Relaxed structures: Si0.65625Ge0.3125Sn0.03125/Si0.9375Sn0.0625 on Si0.75Ge0.25(001)

Each layer is strained to the substrate's lattice, and an alloy is one quasirandom cell.

A superlattice of the two layers (Ge17Si76Sn3), relaxed in r2SCAN:
96
Lattice="7.7584 0 0 0 7.7584 0 0 0 33.2034" pbc="T T T"
Ge 3.882 3.885 0.66
Ge 7.757 3.895 0.672
Ge 7.751 7.743 0.73
Si 3.889 7.752 0.704
Ge 1.943 3.889 2.122
Ge 5.817 3.889 2.127
Si 1.974 7.749 2.087
Si 5.786 7.748 2.109
Si 1.938 1.901 3.459
Si 5.821 1.908 3.472
Si 1.933 5.858 3.488
Si 5.826 5.85 3.502
Si 0.005 1.898 4.792
Si 0.005 5.859 4.842
Ge 3.874 1.929 4.883
Ge 3.874 5.83 4.9
Si 0.002 0.027 6.208
Ge 0.028 3.852 6.173
Si 3.879 0.005 6.31
Si 3.854 3.875 6.281
Si 1.906 0.02 7.606
Si 5.854 0.021 7.607
Si 1.932 3.857 7.632
Ge 5.825 3.858 7.636
Si 1.829 5.828 8.919
Si 5.93 5.856 8.945
Si 1.916 1.926 9.011
Si 5.843 1.901 9.035
Si 0.006 1.926 10.385
Ge 3.874 1.891 10.426
Si 0.007 5.833 10.374
Sn 3.872 5.861 10.42
Ge 0.009 0.002 11.814
Ge 0.001 3.879 11.761
Ge 3.879 3.79 11.915
Si 3.87 0.09 11.978
Si 1.922 0.022 13.282
Si 5.836 0.021 13.259
Ge 1.897 3.862 13.293
Ge 5.862 3.862 13.289
Si 1.906 5.85 14.637
Si 5.851 5.857 14.622
Si 1.882 1.911 14.679
Si 5.875 1.904 14.664
Ge 3.885 1.927 16.013
Ge 3.885 5.832 15.999
Si 7.751 5.839 16.019
Si 7.751 1.922 16.071
Si 3.892 3.887 17.389
Si 7.743 3.892 17.374
Si 7.755 7.747 17.424
Si 3.88 7.751 17.429
Si 1.94 3.889 18.7
Si 5.816 3.889 18.76
Si 1.942 7.748 18.773
Si 5.814 7.749 18.781
Si 5.808 1.944 20.115
Si 1.948 1.974 20.066
Si 1.939 5.783 20.099
Si 5.815 5.814 20.145
Si 0.021 1.964 21.413
Si 3.854 1.964 21.468
Si 0.02 5.792 21.475
Si 3.854 5.792 21.483
Si 0.111 0.03 22.727
Si 3.759 0.002 22.776
Si 0.003 3.843 22.838
Si 3.875 3.874 22.885
Si 1.91 0.029 24.212
Sn 5.837 0.026 24.23
Si 5.843 3.845 24.23
Si 1.916 3.857 24.222
Si 1.823 5.82 25.518
Si 1.933 1.948 25.633
Si 5.946 5.691 25.633
Si 5.818 2.059 25.748
Si 0.023 1.967 27.046
Si 0.035 5.791 27.038
Sn 3.854 5.799 27.036
Si 3.852 1.972 27.052
Si 0.004 0.004 28.376
Si 0.037 3.876 28.441
Si 3.88 0.121 28.48
Si 3.849 3.768 28.541
Si 1.92 0.025 29.782
Si 5.843 0.025 29.775
Si 5.839 3.858 29.803
Si 1.923 3.857 29.865
Si 1.943 5.844 31.147
Si 5.817 5.832 31.123
Si 1.915 1.916 31.198
Si 5.847 1.929 31.173
Si 3.887 1.901 32.512
Si 7.753 1.922 32.544
Si 7.753 5.838 32.481
Si 3.887 5.857 32.497
